Relaxed structures: P-4m2 AlInAs2(001) [zincblende (100)] on I-42m Cu2WS4(001)

8 cells of AlInAs2(001) on 5 of Cu2WS4(001), with [110] along [120]; the film is strained by +3.1% and +3.1% in the plane and −3.5% along its normal. The learned potential PET-MAD placed the film on the substrate, for up to three pairs of terminations. DFT then relaxed up to 6 Å on each side of the interface, with the rest of the substrate held and the rest of the film rigid, and the same atoms of each slab alone.

The interface (32 Al, 64 As, 40 Cu, 32 In, 80 S and 20 W atoms), relaxed in r2SCAN+rVV10:
268
Lattice="5.3975 10.7949 0 -10.7949 5.3975 0 0 0 56" pbc="T T F"
S -6.807 3.987 7.473
S -1.409 3.987 7.473
S -9.388 6.806 7.473
S -3.991 6.806 7.473
S 1.407 6.806 7.473
S -6.807 9.384 7.473
S -1.409 9.384 7.473
S 3.988 9.385 7.473
S -3.991 12.203 7.473
S 1.407 12.203 7.473
W -2.7 2.698 8.76
Cu 0 2.694 8.776
Cu -8.098 5.398 8.772
Cu -2.701 5.398 8.772
Cu 2.697 5.398 8.772
W -8.097 8.096 8.76
Cu -5.397 8.092 8.776
W -2.7 8.096 8.76
Cu 0 8.092 8.776
W 2.698 8.096 8.76
Cu -2.701 10.795 8.772
Cu 2.697 10.795 8.772
Cu -5.397 13.489 8.776
W -2.7 13.493 8.76
Cu 0 13.489 8.776
S -1.416 1.41 10.059
S -3.988 3.984 10.059
S 1.409 3.984 10.059
S -6.813 6.808 10.059
S -1.416 6.808 10.059
S -3.988 9.381 10.059
S 1.409 9.381 10.059
S -6.813 12.205 10.059
S -1.416 12.205 10.059
S -3.988 14.779 10.059
S -6.686 4.109 12.591
S -1.288 4.11 12.591
S -9.507 6.686 12.591
S -4.109 6.686 12.591
S 1.288 6.686 12.591
S -6.685 9.507 12.591
S -1.288 9.507 12.591
S 4.11 9.507 12.591
S -4.109 12.083 12.591
S 1.288 12.083 12.591
W 0 0 13.88
Cu -5.397 2.699 13.88
Cu 0 2.699 13.88
Cu -8.096 5.397 13.88
W -5.397 5.398 13.88
Cu -2.699 5.397 13.88
W 0 5.398 13.88
Cu 2.699 5.398 13.88
Cu -5.397 8.096 13.88
Cu 0 8.096 13.88
W -5.397 10.795 13.88
Cu -2.699 10.795 13.88
W 0 10.795 13.88
Cu 2.699 10.795 13.88
Cu -5.397 13.494 13.88
S -1.288 1.288 15.168
S -4.109 4.109 15.168
S 1.288 4.11 15.168
S -6.686 6.686 15.168
S -1.288 6.686 15.168
S -4.109 9.507 15.168
S 1.288 9.507 15.168
S -6.685 12.083 15.168
S -1.288 12.083 15.168
S -4.109 14.904 15.168
S -6.808 3.987 17.643
S -1.411 3.987 17.643
S -9.384 6.808 17.643
S -3.987 6.808 17.643
S 1.411 6.808 17.643
S -6.808 9.384 17.643
S -1.411 9.384 17.643
S 3.987 9.384 17.643
S -3.987 12.206 17.643
S 1.411 12.206 17.643
Cu -5.397 2.699 18.932
W -2.699 2.699 18.932
Cu 0 2.699 18.932
Cu -8.096 5.397 18.932
Cu -2.699 5.397 18.932
Cu 2.699 5.398 18.932
W -8.096 8.096 18.932
Cu -5.397 8.096 18.932
W -2.699 8.096 18.932
Cu 0 8.096 18.932
W 2.699 8.096 18.932
Cu -2.699 10.795 18.932
Cu 2.699 10.795 18.932
Cu -5.397 13.494 18.932
W -2.699 13.494 18.932
S -1.411 1.411 20.221
S -3.987 3.987 20.221
S 1.411 3.987 20.221
S -6.808 6.808 20.221
S -1.411 6.808 20.221
S -3.987 9.384 20.221
S 1.411 9.384 20.221
S -6.808 12.206 20.221
S -1.411 12.206 20.221
S -3.987 14.782 20.221
S -6.701 4.1 22.699
S -1.294 4.067 22.718
S -4.104 6.726 22.716
S 1.303 6.693 22.699
S -1.29 9.522 22.741
S 4.097 9.535 22.679
S -4.097 12.054 22.68
S 1.29 12.069 22.742
S -9.487 6.725 22.756
S -6.706 9.469 22.756
Cu -5.398 13.493 23.921
W 0.001 0.003 23.988
Cu -8.092 5.379 24.021
W -5.388 5.391 23.958
Cu -2.699 5.397 23.978
W -0.01 5.404 23.958
Cu 2.694 5.415 24.023
Cu 0.002 8.096 23.994
W -5.398 10.792 23.988
Cu -2.7 10.803 24.03
W 0 10.795 24.039
Cu 2.701 10.787 24.029
Cu -0.003 13.493 23.997
Cu -0.011 2.703 24.075
Cu -5.386 8.092 24.071
S -1.279 1.25 25.341
S -4.127 4.13 25.284
S -6.655 6.645 25.348
S -1.273 6.666 25.282
S -4.118 9.542 25.34
S 1.289 9.477 25.315
S -6.671 12.109 25.253
S -1.288 12.11 25.317
S -4.123 14.878 25.252
S 1.256 4.151 25.352
In 0.108 4.078 28.044
In -5.521 6.727 28.044
In 2.656 9.476 28.149
In -2.674 12.123 28.153
As 0.785 1.705 28.474
As -4.644 4.424 28.514
As -0.77 6.38 28.513
As 3.459 7.137 28.519
As -6.199 9.1 28.474
As -1.919 9.771 28.479
As 1.903 11.828 28.478
As -3.477 14.462 28.52
Al -1.347 1.375 29.851
Al -6.768 4.046 29.896
Al -2.707 5.402 29.868
Al 1.353 6.759 29.895
Al -8.105 8.101 29.86
Al -4.067 9.428 29.85
Al -0.008 10.8 29.854
Al -5.407 13.498 29.892
As -2.026 3.386 31.185
As 2.011 4.721 31.191
As -7.426 6.084 31.192
As -3.389 7.418 31.185
As 0.67 8.787 31.19
As 4.702 10.135 31.184
As -4.719 11.463 31.184
As -0.687 12.812 31.19
In -4.057 2.703 32.735
In -0.009 4.053 32.735
In -9.454 5.402 32.735
In -5.406 6.751 32.735
In -1.358 8.101 32.735
In 2.69 9.45 32.735
In -6.755 10.799 32.735
In -2.707 12.149 32.735
As 0.666 2.029 34.282
As -4.731 4.728 34.282
As -0.683 6.077 34.282
As 3.365 7.426 34.282
As -6.081 8.776 34.282
As -2.032 10.125 34.282
As 2.016 11.474 34.282
As -3.382 14.173 34.282
Al -1.358 1.354 35.582
Al -6.756 4.053 35.582
Al -2.708 5.402 35.582
Al 1.34 6.751 35.582
Al -8.105 8.101 35.582
Al -4.057 9.45 35.582
Al -0.009 10.799 35.582
Al -5.406 13.498 35.582
As -2.032 3.379 36.882
As 2.016 4.728 36.882
As -7.429 6.077 36.882
As -3.381 7.427 36.882
As 0.667 8.776 36.882
As 4.715 10.126 36.882
As -4.731 11.475 36.882
As -0.682 12.824 36.882
In -4.057 2.703 38.429
In -0.009 4.053 38.429
In -9.454 5.402 38.429
In -5.406 6.751 38.429
In -1.358 8.101 38.429
In 2.69 9.45 38.429
In -6.755 10.799 38.429
In -2.707 12.149 38.429
As 0.666 2.029 39.976
As -4.731 4.728 39.976
As -0.683 6.077 39.976
As 3.365 7.426 39.976
As -6.081 8.776 39.976
As -2.032 10.125 39.976
As 2.016 11.474 39.976
As -3.382 14.173 39.976
Al -1.358 1.354 41.276
Al -6.756 4.053 41.276
Al -2.708 5.402 41.276
Al 1.34 6.751 41.276
Al -8.105 8.101 41.276
Al -4.057 9.45 41.276
Al -0.009 10.799 41.276
Al -5.406 13.498 41.276
As -2.032 3.379 42.576
As 2.016 4.728 42.576
As -7.429 6.077 42.576
As -3.381 7.427 42.576
As 0.667 8.776 42.576
As 4.715 10.126 42.576
As -4.731 11.475 42.576
As -0.682 12.824 42.576
In -4.057 2.703 44.123
In -0.009 4.053 44.123
In -9.454 5.402 44.123
In -5.406 6.751 44.123
In -1.358 8.101 44.123
In 2.69 9.45 44.123
In -6.755 10.799 44.123
In -2.707 12.149 44.123
As 0.674 2.017 45.673
As -4.724 4.715 45.673
As -0.684 6.09 45.671
As 3.373 7.414 45.673
As -6.082 8.789 45.671
As -2.025 10.113 45.673
As 2.014 11.488 45.671
As -3.383 14.187 45.671
Al -1.356 1.358 46.994
Al -6.754 4.057 46.994
Al -2.705 5.409 46.993
Al 1.343 6.756 46.994
Al -8.103 8.107 46.993
Al -4.055 9.455 46.994
Al -0.007 10.806 46.993
Al -5.404 13.505 46.993
As -1.705 3.492 48.377
As 1.692 4.626 48.372
As -7.102 6.191 48.377
As -3.706 7.324 48.372
As 0.994 8.89 48.377
As 4.391 10.023 48.372
As -4.403 11.588 48.377
As -1.007 12.722 48.372
In -4.053 2.702 48.537
In -9.45 5.401 48.537
In -1.354 8.1 48.537
In -6.751 10.799 48.537

The strained slab of P-4m2 AlInAs2(001) [zincblende (100)] alone (32 Al, 64 As and 32 In atoms), relaxed in r2SCAN+rVV10:
128
Lattice="5.3975 10.7949 0 -10.7949 5.3975 0 0 0 33.6" pbc="T T F"
In -0.011 4.054 6.614
In -5.408 6.753 6.614
In 2.688 9.451 6.614
In -2.709 12.151 6.614
As 0.771 1.71 6.85
As -4.625 4.409 6.85
As -0.791 6.398 6.849
As 3.47 7.108 6.85
As -6.188 9.097 6.85
As 1.908 11.795 6.849
As -1.927 9.807 6.85
As -3.489 14.494 6.85
Al -1.36 1.357 8.236
Al -6.756 4.056 8.237
Al -2.709 5.405 8.237
Al 1.339 6.754 8.236
Al -8.107 8.104 8.236
Al -4.058 9.453 8.236
Al -0.01 10.803 8.237
Al -5.408 13.501 8.236
As -2.028 3.383 9.56
As 2.006 4.728 9.56
As -7.425 6.082 9.559
As -3.391 7.427 9.56
As 0.671 8.781 9.559
As 4.705 10.125 9.56
As -4.726 11.48 9.559
As -0.693 12.824 9.56
In -4.058 2.706 11.106
In -0.01 4.056 11.106
In -9.456 5.405 11.106
In -5.408 6.754 11.106
In -1.36 8.104 11.106
In 2.688 9.453 11.106
In -6.757 10.803 11.106
In -2.709 12.152 11.106
As 0.664 2.032 12.654
As -4.733 4.731 12.654
As -0.685 6.08 12.654
As 3.363 7.429 12.654
As -6.082 8.779 12.654
As -2.034 10.128 12.654
As 2.014 11.478 12.654
As -3.384 14.176 12.654
Al -1.36 1.357 13.953
Al -6.758 4.056 13.953
Al -2.709 5.405 13.953
Al 1.339 6.754 13.953
Al -8.107 8.104 13.953
Al -4.059 9.453 13.953
Al -0.011 10.802 13.953
Al -5.408 13.501 13.953
As -2.034 3.382 15.253
As 2.014 4.731 15.253
As -7.431 6.081 15.253
As -3.383 7.43 15.253
As 0.665 8.779 15.253
As 4.713 10.129 15.253
As -4.732 11.478 15.253
As -0.684 12.827 15.253
In -4.058 2.706 16.801
In -0.01 4.056 16.801
In -9.456 5.405 16.801
In -5.408 6.754 16.801
In -1.36 8.104 16.801
In 2.688 9.453 16.801
In -6.757 10.803 16.801
In -2.709 12.152 16.801
As 0.664 2.032 18.348
As -4.733 4.731 18.348
As -0.685 6.08 18.348
As 3.363 7.429 18.348
As -6.082 8.779 18.348
As -2.034 10.128 18.348
As 2.014 11.478 18.348
As -3.384 14.176 18.348
Al -1.36 1.357 19.647
Al -6.758 4.056 19.647
Al -2.709 5.405 19.647
Al 1.339 6.754 19.647
Al -8.107 8.104 19.647
Al -4.059 9.453 19.647
Al -0.011 10.802 19.647
Al -5.408 13.501 19.647
As -2.034 3.382 20.947
As 2.014 4.731 20.947
As -7.431 6.081 20.947
As -3.383 7.43 20.947
As 0.665 8.779 20.947
As 4.713 10.129 20.947
As -4.732 11.478 20.947
As -0.684 12.827 20.947
In -4.058 2.706 22.495
In -0.01 4.056 22.495
In -9.456 5.405 22.495
In -5.408 6.754 22.495
In -1.36 8.104 22.495
In 2.688 9.453 22.495
In -6.757 10.803 22.495
In -2.709 12.152 22.495
As 0.672 2.02 24.044
As -4.726 4.718 24.044
As -0.686 6.094 24.042
As 3.371 7.417 24.044
As -6.084 8.792 24.042
As -2.027 10.116 24.044
As 2.012 11.491 24.042
As -3.385 14.19 24.042
Al -1.358 1.361 25.365
Al -6.755 4.06 25.365
Al -2.707 5.412 25.364
Al 1.341 6.759 25.365
Al -8.105 8.111 25.364
Al -4.057 9.458 25.365
Al -0.008 10.809 25.364
Al -5.406 13.508 25.364
As -1.706 3.495 26.748
As 1.69 4.629 26.744
As -7.104 6.194 26.748
As -3.707 7.327 26.744
As 0.992 8.893 26.748
As 4.389 10.026 26.744
As -4.405 11.591 26.748
As -1.009 12.725 26.744
In -4.054 2.705 26.909
In -9.452 5.404 26.909
In -1.356 8.103 26.909
In -6.753 10.802 26.909
